Relaxed surfaces of Ir2Pb3Te3 (R-3)

Miller indices refer to the conventional cell with roughly a = 13.5 Å, c = 16.5 Å. A slab's termination, or an adsorbate's site, needn't be the most stable one. Unless it was free, the lattice is the bulk crystal's, which may come from another functional.

A (10-11) slab (16 Ir, 24 Pb and 24 Te atoms), relaxed in r2SCAN+rVV10 with the first 32 atoms held:
64
Lattice="9.5437 0 0 -0.0278 9.5436 0 0 0 32.0689" pbc="T T F"
Te 6.23 1.425 11.98
Pb 3.029 1.517 11.985
Pb 6.431 7.971 12.015
Te 3.23 8.063 12.02
Pb 9.488 3.029 13.545
Te 3.269 4.721 13.491
Te 9.473 6.23 13.453
Pb 6.268 4.739 13.707
Ir 7.05 2.273 14.34
Ir 2.285 7.057 14.308
Ir 2.401 2.408 14.443
Ir 7.18 7.169 14.452
Pb 1.48 9.492 15.061
Pb 4.712 7.8 15.229
Te 4.712 1.454 15.315
Te 8.025 9.526 15.281
Pb 7.786 3.188 16.772
Te 1.44 3.274 16.754
Te 7.992 6.187 16.79
Pb 1.647 6.273 16.772
Te 4.721 8.006 18.228
Pb 4.721 1.66 18.314
Te 1.379 9.477 18.262
Pb 7.925 9.511 18.482
Ir 2.253 2.292 19.092
Ir 7.032 7.052 19.101
Ir 7.148 2.403 19.236
Ir 2.382 7.187 19.204
Pb 3.165 4.721 19.837
Pb 9.488 6.431 19.999
Te 9.503 3.23 20.091
Te 6.163 4.739 20.052
Te 1.713 3.299 7.116
Pb 1.701 6.436 7.07
Te 8.059 6.463 7.168
Pb 8.324 3.561 7.489
Te 4.768 7.997 8.474
Te 1.391 9.48 8.69
Pb 4.789 1.481 8.928
Pb 8.074 9.537 9.218
Ir 2.326 2.302 9.517
Ir 7.08 7.099 9.555
Ir 2.459 7.228 9.626
Ir 7.22 2.435 9.686
Pb 3.218 4.76 10.165
Pb 0.023 6.457 10.382
Te 0.054 3.26 10.545
Te 6.215 4.77 10.503
Te 6.212 1.442 21.504
Pb 3.074 1.5 21.478
Pb 6.362 7.967 21.52
Te 3.198 8.058 21.525
Te 3.266 4.692 23.059
Te 9.427 6.151 23.141
Pb 9.46 3.007 23.235
Pb 6.272 4.692 23.37
Ir 2.272 7.064 23.699
Ir 6.955 2.144 23.812
Ir 2.447 2.329 23.868
Ir 7.124 7.196 23.892
Pb 1.427 9.463 24.364
Pb 4.655 7.845 24.631
Te 8.027 9.485 24.692
Te 4.668 1.459 24.906

A (10-11) slab (16 Ir, 24 Pb and 24 Te atoms), relaxed in r2SCAN+rVV10:
64
Lattice="9.5437 0 0 -0.0278 9.5436 0 0 0 33.5076" pbc="T T F"
Pb 8.399 3.256 7.323
Te 8.209 6.164 7.306
Te 4.743 7.96 8.514
Te 1.371 9.502 8.803
Pb 4.759 1.548 8.91
Pb 7.972 9.503 9.193
Ir 2.288 2.233 9.644
Ir 7.18 2.409 9.648
Ir 7.026 7.071 9.552
Ir 2.513 7.291 9.672
Pb 3.186 4.735 10.146
Pb 0.016 6.421 10.223
Te 0.006 3.282 10.431
Te 6.18 4.731 10.452
Te 6.241 1.353 11.983
Pb 3.067 1.459 12.029
Pb 6.411 7.879 12.008
Te 3.233 7.994 11.996
Te 3.227 4.702 13.422
Te 9.435 6.207 13.382
Pb 9.452 3.063 13.524
Pb 6.226 4.709 13.662
Ir 7.017 2.252 14.333
Ir 2.247 7.042 14.258
Ir 2.367 2.402 14.438
Ir 7.154 7.126 14.453
Pb 1.438 9.478 15.048
Pb 4.682 7.77 15.198
Te 4.684 1.449 15.32
Te 7.987 9.498 15.267
Te 1.406 3.255 16.735
Pb 1.611 6.251 16.736
Pb 7.766 3.154 16.772
Te 7.971 6.149 16.773
Te 4.693 7.956 18.188
Te 1.362 9.45 18.241
Pb 4.695 1.634 18.31
Pb 7.911 9.47 18.46
Ir 2.223 2.279 19.054
Ir 7.011 7.002 19.07
Ir 7.13 2.363 19.25
Ir 2.36 7.153 19.175
Pb 3.151 4.696 19.846
Pb 9.469 6.342 19.983
Te 9.486 3.197 20.125
Te 6.15 4.702 20.086
Te 6.145 1.411 21.511
Pb 2.966 1.525 21.5
Pb 6.31 7.945 21.479
Te 3.136 8.052 21.525
Te 3.197 4.673 23.056
Te 9.371 6.123 23.077
Pb 9.361 2.983 23.285
Pb 6.191 4.669 23.362
Ir 6.864 2.113 23.836
Ir 2.198 6.996 23.859
Ir 7.089 7.172 23.864
Ir 2.351 2.334 23.956
Pb 1.377 9.445 24.315
Pb 4.618 7.856 24.598
Te 7.978 9.446 24.704
Te 4.634 1.444 24.993
Te 1.169 3.24 26.201
Pb 0.978 6.149 26.185

A (31-42) slab (32 Ir, 48 Pb and 48 Te atoms), relaxed in r2SCAN+rVV10:
128
Lattice="9.5437 0 0 -0.111 30.1532 0 0 0 28.8334" pbc="T T F"
Te 4.76 3.13 7.295
Ir 6.913 2.833 8.574
Ir 2.594 3.033 8.612
Pb 3.169 7.556 9.078
Pb 1.606 22.631 9.145
Pb -0.005 2.697 9.251
Te 6.309 7.392 9.265
Te 9.419 12.335 9.32
Te 7.951 22.664 9.253
Pb 4.639 27.547 9.502
Pb 3.186 0.816 9.845
Te 3.321 10.96 9.75
Pb 1.395 15.957 9.77
Te 1.271 26.067 9.868
Ir 2.16 13.336 9.999
Te 7.909 16.044 10.032
Te 4.648 24.491 10.013
Ir 2.159 28.459 10.013
Te 6.19 0.956 10.091
Ir 7.219 13.504 10.127
Ir 7.004 28.693 10.15
Pb 6.196 11.054 10.217
Te 1.643 19.681 10.227
Pb 7.879 26.23 10.223
Te 9.406 29.747 10.16
Pb 6.381 4.647 10.419
Te 3.221 4.685 10.4
Pb 4.649 14.121 10.414
Pb 9.478 9.423 10.492
Pb 8.229 20 10.498
Ir 2.417 9.014 11.325
Ir 6.95 23.977 11.333
Ir 7.036 8.849 11.364
Ir 2.34 24.152 11.352
Te 9.477 3.312 12.236
Pb 9.444 23.596 12.256
Te 4.677 8.366 12.498
Pb 1.502 13.555 12.49
Pb 4.712 18.625 12.478
Te 6.058 28.392 12.517
Pb 2.944 28.481 12.51
Te 7.968 13.371 12.556
Pb 1.485 6.906 12.673
Pb 3.128 22.002 12.651
Te 3.275 1.909 12.821
Te 1.38 16.983 12.786
Ir 2.231 19.473 12.823
Ir 2.295 4.379 12.855
Ir 7.144 19.618 12.929
Pb 6.273 1.996 13.035
Ir 7.198 4.524 12.982
Te 8.04 7.012 13.041
Pb 7.944 17.053 12.956
Te 6.117 22.089 13.011
Pb 9.482 0.271 13.215
Te 4.694 15.505 13.154
Te 1.439 10.638 13.313
Pb 7.802 10.479 13.426
Pb 6.312 25.532 13.425
Te 3.118 25.642 13.406
Pb 4.719 5.367 13.571
Te -0.046 20.676 13.562
Ir 7.019 14.95 14.373
Ir 6.934 29.976 14.375
Ir 2.386 0.021 14.46
Ir 2.359 15.148 14.458
Pb 4.686 9.604 15.262
Te 9.34 24.448 15.271
Pb 1.603 4.492 15.408
Te 6.176 19.482 15.427
Pb 2.982 19.592 15.408
Te 7.966 4.333 15.52
Pb 9.466 14.7 15.619
Te 4.6 29.619 15.679
Te 1.364 7.959 15.793
Pb 3.132 12.975 15.799
Te 3.177 23.035 15.823
Ir 2.207 10.447 15.851
Ir 2.149 25.506 15.904
Pb 1.35 28.071 15.877
Ir 7.11 10.592 15.979
Te 6.13 13.062 16.013
Ir 7.063 25.651 16.011
Te 7.914 28.141 16.047
Pb 7.92 8.065 16.16
Pb 6.166 23.122 16.183
Pb 7.903 1.415 16.344
Te 1.437 1.6 16.278
Te 4.728 6.605 16.335
Pb 6.349 16.643 16.323
Te 3.236 16.732 16.316
Pb 4.581 26.499 16.356
Te 9.472 11.659 16.597
Pb 9.394 21.528 16.578
Ir 6.987 5.956 17.508
Ir 2.369 6.122 17.469
Ir 6.954 20.972 17.482
Ir 2.344 21.147 17.501
Pb 9.471 5.548 18.342
Pb 1.065 25.124 18.335
Pb 4.755 0.85 18.42
Pb 3.024 10.324 18.415
Te 6.184 10.286 18.434
Pb 3.209 3.917 18.617
Pb 1.415 18.894 18.61
Te 7.651 25.443 18.607
Ir 2.186 1.467 18.706
Te 3.215 14.015 18.742
Te 9.431 15.377 18.673
Ir 2.29 16.431 18.684
Ir 7.245 1.635 18.834
Ir 7.135 16.665 18.82
Te 4.646 20.633 18.82
Te 1.385 29.08 18.802
Pb 6.219 14.155 18.989
Te 8.022 19.058 18.966
Te 6.084 4.011 19.083
Pb 7.899 29.167 19.063
Pb 4.655 17.577 19.332
Te 9.53 2.636 19.513
Te 3.096 7.579 19.569
Pb 9.41 12.274 19.582
Te 1.342 22.461 19.581
Pb 7.688 22.493 19.688
Pb 6.236 7.414 19.756
Ir 6.81 11.938 20.222
Ir 2.492 12.138 20.259
Te 4.645 11.841 21.538

A (3-1-24) slab (32 Ir, 48 Pb and 48 Te atoms), relaxed in r2SCAN+rVV10:
128
Lattice="9.5437 0 0 -0.0555 30.206 0 0 0 28.8154" pbc="T T F"
Te 9.491 2.817 7.301
Ir 2.166 3.007 8.492
Ir 7.384 3.062 8.686
Pb 7.948 28.657 9.127
Pb 4.744 3.274 9.237
Pb 6.278 13.604 9.222
Te 3.116 13.686 9.306
Te 4.755 23.806 9.312
Te 1.552 28.769 9.266
Pb 9.433 8.633 9.549
Pb 1.522 5.138 9.825
Te 1.369 25.134 9.775
Te 3.249 10.049 9.859
Pb 3.302 20.125 9.933
Ir 7.041 7.483 9.98
Te 9.398 11.683 9.986
Ir 6.983 22.682 10.031
Te 8.051 5.088 10.052
Ir 2.356 7.673 10.143
Te 6.326 20.156 10.064
Ir 2.507 22.741 10.126
Te 4.682 6.395 10.18
Pb 6.199 9.949 10.224
Pb 7.994 25.105 10.184
Te 6.334 16.45 10.277
Pb 1.585 1.317 10.41
Te 7.988 1.287 10.392
Pb 3.311 16.516 10.364
Pb -0.021 22.024 10.401
Pb 4.715 26.713 10.482
Ir 2.201 12.056 11.232
Ir 2.24 27.159 11.286
Ir 7.143 12.116 11.397
Ir 7.169 27.283 11.386
Te 4.722 2.626 12.225
Pb 4.662 12.569 12.26
Pb 7.825 7.636 12.513
Te 1.385 7.704 12.49
Pb 9.443 17.481 12.494
Te 3.234 22.687 12.535
Te 9.478 27.781 12.491
Pb 6.319 22.658 12.56
Pb 1.438 14.135 12.711
Ir 7.046 1.452 12.838
Te 1.363 3.994 12.757
Ir 6.999 16.515 12.834
Te 3.278 19.103 12.845
Pb 3.14 29.211 12.797
Ir 2.396 1.539 12.987
Pb 7.915 3.978 13.016
Te 7.986 14.043 12.978
Ir 2.381 16.645 12.962
Pb 6.261 19.074 13.001
Te 6.137 29.167 12.966
Pb 4.672 5.655 13.206
Te 9.444 20.626 13.156
Te 6.143 25.541 13.332
Te 7.982 10.485 13.381
Pb 1.641 10.588 13.361
Pb 2.917 25.593 13.363
Pb 9.501 0.568 13.569
Te 4.664 15.443 13.551
Ir 2.19 5.981 14.274
Ir 2.261 21.043 14.317
Ir 7.089 6.051 14.498
Ir 7.159 21.113 14.541
Pb 9.392 26.526 15.247
Te 4.686 11.651 15.265
Te 1.367 16.609 15.435
Pb 6.432 1.501 15.452
Te 3.206 1.553 15.484
Pb 7.709 16.506 15.454
Pb 4.678 21.439 15.61
Te 9.449 6.468 15.659
Pb 3.088 8.02 15.814
Te 1.363 13.051 15.838
Pb 1.434 23.115 15.799
Ir 6.953 25.555 15.829
Te 3.157 28.133 15.849
Ir 6.968 10.449 15.854
Te 6.071 7.991 15.971
Ir 2.35 10.579 15.982
Ir 2.303 25.642 15.977
Pb 6.154 28.089 16.018
Pb 7.912 12.959 16.105
Te 7.986 23.1 16.058
Pb 3.03 4.436 16.255
Te 6.115 4.407 16.28
Pb 9.45 9.613 16.321
Te 7.964 19.39 16.325
Pb 1.524 19.458 16.303
Te 9.36 29.519 16.325
Pb 4.687 14.525 16.556
Te 4.628 24.468 16.59
Ir 2.206 14.978 17.418
Ir 2.125 30.017 17.429
Ir 7.054 30.141 17.529
Ir 7.149 15.038 17.583
Pb 4.634 0.381 18.333
Pb 9.37 5.07 18.415
Te 1.361 25.807 18.423
Pb 7.764 25.777 18.405
Te 3.016 10.644 18.538
Pb 6.039 10.578 18.451
Pb 1.355 1.989 18.631
Pb 3.151 17.144 18.592
Te 4.668 20.699 18.636
Ir 6.843 4.353 18.69
Ir 6.993 19.421 18.672
Ir 2.367 4.412 18.784
Te 3.023 6.938 18.751
Te 9.496 15.411 18.83
Ir 2.308 19.611 18.835
Te 1.299 22.006 18.764
Pb 6.047 6.968 18.882
Te 7.981 1.96 19.041
Te 6.1 17.045 18.956
Pb 7.827 21.956 18.991
Pb 9.46 18.461 19.266
Te 4.594 3.288 19.504
Te 6.234 13.408 19.51
Te 7.742 28.531 19.549
Pb 3.071 13.49 19.593
Pb 4.606 23.82 19.579
Pb 1.346 28.643 19.688
Ir 1.966 24.032 20.13
Ir 7.184 24.087 20.323
Te 9.402 24.277 21.514

A (01-12) slab (16 Ir, 24 Pb and 24 Te atoms), relaxed in r2SCAN+rVV10 with the first 22 atoms held:
64
Lattice="9.5437 0 0 0 13.5164 0 0 0 27.0367" pbc="T T F"
Ir 7.004 0 11.79
Te 4.693 1.292 11.846
Ir 6.995 6.736 11.783
Pb 9.432 7.832 11.753
Te 4.656 5.467 11.895
Ir 2.355 0.023 11.957
Ir 2.345 6.758 11.95
Pb 9.461 12.442 11.987
Te 1.352 2.309 12.908
Te 3.214 9.068 12.91
Pb 7.897 2.178 13.088
Pb 6.212 8.929 13.075
Te 9.418 10.164 13.949
Pb 4.665 3.495 14.164
Te 1.385 5.74 14.198
Pb 7.73 5.666 14.15
Pb 6.376 12.412 14.159
Te 3.175 12.473 14.228
Ir 2.229 10.146 15.138
Ir 2.197 3.393 15.16
Ir 7.092 3.371 15.341
Ir 7.124 10.123 15.318
Pb 6.283 5.556 7.239
Te 9.429 3.714 7.321
Pb 8.095 12.303 7.306
Te 1.655 12.464 7.342
Te 3.206 5.583 7.366
Pb 4.766 10.264 7.706
Ir 2.149 3.448 8.492
Ir 2.308 10.223 8.53
Ir 7.305 3.4 8.689
Ir 7.16 10.185 8.724
Pb 4.701 3.281 9.435
Te 6.254 7.712 9.414
Te 7.927 0.97 9.48
Pb 1.586 1.055 9.539
Pb 3.008 7.767 9.497
Te 9.535 10.073 9.77
Pb 1.436 4.556 10.73
Pb 3.179 11.339 10.749
Te 6.187 11.227 10.832
Te 7.97 4.461 10.875
Te 6.093 1.102 16.235
Pb 2.986 1.121 16.275
Te 7.995 7.82 16.256
Pb 1.607 7.86 16.272
Pb 4.657 10.021 16.383
Te 9.445 3.226 16.579
Pb 3.113 4.491 17.467
Pb 1.443 11.206 17.497
Te 6.099 4.338 17.63
Te 7.961 11.11 17.641
Ir 6.975 6.693 18.264
Ir 6.855 13.42 18.288
Pb 9.371 0.71 18.375
Ir 2.324 6.772 18.538
Te 4.681 7.856 18.465
Ir 2.358 13.509 18.532
Pb 9.437 5.753 18.557
Te 4.598 12.18 18.649
Te 3.062 2.257 19.64
Pb 6.092 2.06 19.731
Te 1.356 8.956 19.657
Pb 7.838 8.853 19.763

A (10-11) slab (32 Ir, 48 Pb and 48 Te atoms), relaxed in r2SCAN+rVV10:
128
Lattice="9.5437 0 0 -0.0555 19.0873 0 0 0 33.5437" pbc="T T F"
Pb 1.585 15.939 7.04
Te 1.69 12.859 7.089
Te 7.99 15.967 7.148
Pb 8.186 12.97 7.237
Te 4.724 17.561 8.412
Te 4.797 8.016 8.699
Te 1.398 0.024 8.78
Te 1.401 9.449 8.806
Pb 4.784 11.141 8.878
Pb 4.772 1.515 8.989
Pb 8.016 0.03 9.233
Pb 8.038 9.519 9.202
Ir 2.307 11.848 9.482
Ir 7.013 16.657 9.525
Ir 7.223 11.989 9.617
Ir 2.414 16.816 9.563
Ir 2.308 2.256 9.691
Ir 7.016 7.133 9.716
Ir 2.506 7.303 9.771
Ir 7.156 2.417 9.89
Pb 3.181 14.333 10.097
Pb 3.179 4.751 10.211
Pb 0 6.447 10.307
Pb -0.035 16.012 10.298
Te 0.01 3.319 10.379
Te 6.185 14.308 10.434
Te 6.176 4.778 10.516
Te 0.015 12.831 10.472
Te 6.224 10.988 11.954
Pb 2.965 11.079 11.957
Pb 6.34 17.452 11.992
Te 3.182 17.574 11.975
Te 6.214 1.383 12.058
Pb 3.064 1.475 12.071
Te 3.24 8.042 12.075
Pb 6.365 7.989 12.109
Te 9.478 6.256 13.393
Te 3.232 14.269 13.434
Te 9.448 15.791 13.386
Pb 9.485 3.083 13.49
Te 3.262 4.723 13.481
Pb 9.456 12.624 13.51
Pb 6.253 4.742 13.735
Pb 6.225 14.279 13.678
Ir 2.291 7.054 14.326
Ir 7.024 11.813 14.319
Ir 2.257 16.608 14.287
Ir 7.053 2.28 14.359
Ir 2.367 11.956 14.422
Ir 7.157 16.702 14.434
Ir 2.389 2.427 14.477
Ir 7.195 7.162 14.494
Pb 1.475 9.495 15.054
Pb 1.448 19.043 15.073
Pb 4.685 17.346 15.188
Pb 4.714 7.773 15.294
Te 8.029 9.532 15.3
Te 4.683 10.988 15.273
Te 7.995 19.065 15.273
Te 4.71 1.47 15.355
Te 1.402 12.816 16.728
Pb 7.801 3.179 16.793
Te 1.433 3.275 16.772
Te 8.003 6.188 16.816
Pb 1.632 6.272 16.789
Pb 7.772 12.732 16.754
Te 7.972 15.729 16.771
Pb 1.604 15.824 16.751
Te 1.376 9.472 18.244
Pb 4.691 11.231 18.25
Te 4.695 17.534 18.189
Te 4.722 8.015 18.27
Te 1.355 19.026 18.27
Pb 4.72 1.658 18.355
Pb 7.93 9.509 18.49
Pb 7.901 19.048 18.471
Ir 2.21 11.841 19.049
Ir 2.248 2.301 19.109
Ir 7.038 7.048 19.122
Ir 7.016 16.577 19.067
Ir 2.381 7.19 19.225
Ir 7.114 11.949 19.217
Ir 2.352 16.724 19.185
Ir 7.148 2.395 19.256
Pb 3.152 14.262 19.809
Pb 3.18 4.725 19.866
Pb 9.493 6.38 20.034
Te 6.172 4.734 20.109
Te 6.143 14.281 20.063
Pb 9.463 15.921 20.054
Te 9.5 3.213 20.158
Te 9.471 12.748 20.15
Pb 3.04 11.014 21.435
Te 6.165 10.962 21.469
Pb 6.341 17.529 21.473
Te 3.191 17.62 21.486
Te 6.223 1.429 21.568
Pb 3.065 1.551 21.552
Pb 6.44 7.925 21.587
Te 3.181 8.016 21.59
Te 3.229 14.226 23.028
Te 3.22 4.696 23.11
Te 9.389 6.173 23.072
Pb 9.44 2.992 23.246
Pb 9.405 12.556 23.237
Te 9.395 15.685 23.165
Pb 6.226 14.253 23.333
Pb 6.224 4.671 23.446
Ir 2.249 16.587 23.654
Ir 6.899 11.701 23.773
Ir 2.389 11.871 23.827
Ir 2.182 7.014 23.927
Ir 7.097 16.748 23.852
Ir 6.991 2.187 23.981
Ir 2.392 2.347 24.019
Ir 7.098 7.156 24.061
Pb 1.367 9.485 24.341
Pb 1.388 18.974 24.311
Pb 4.633 17.489 24.555
Pb 4.621 7.862 24.665
Te 8.004 9.555 24.737
Te 4.608 10.988 24.844
Te 8.007 18.979 24.763
Te 4.681 1.443 25.132
Pb 1.219 6.034 26.307
Te 1.415 3.036 26.396
Pb 7.82 3.064 26.504
Te 7.715 6.145 26.455
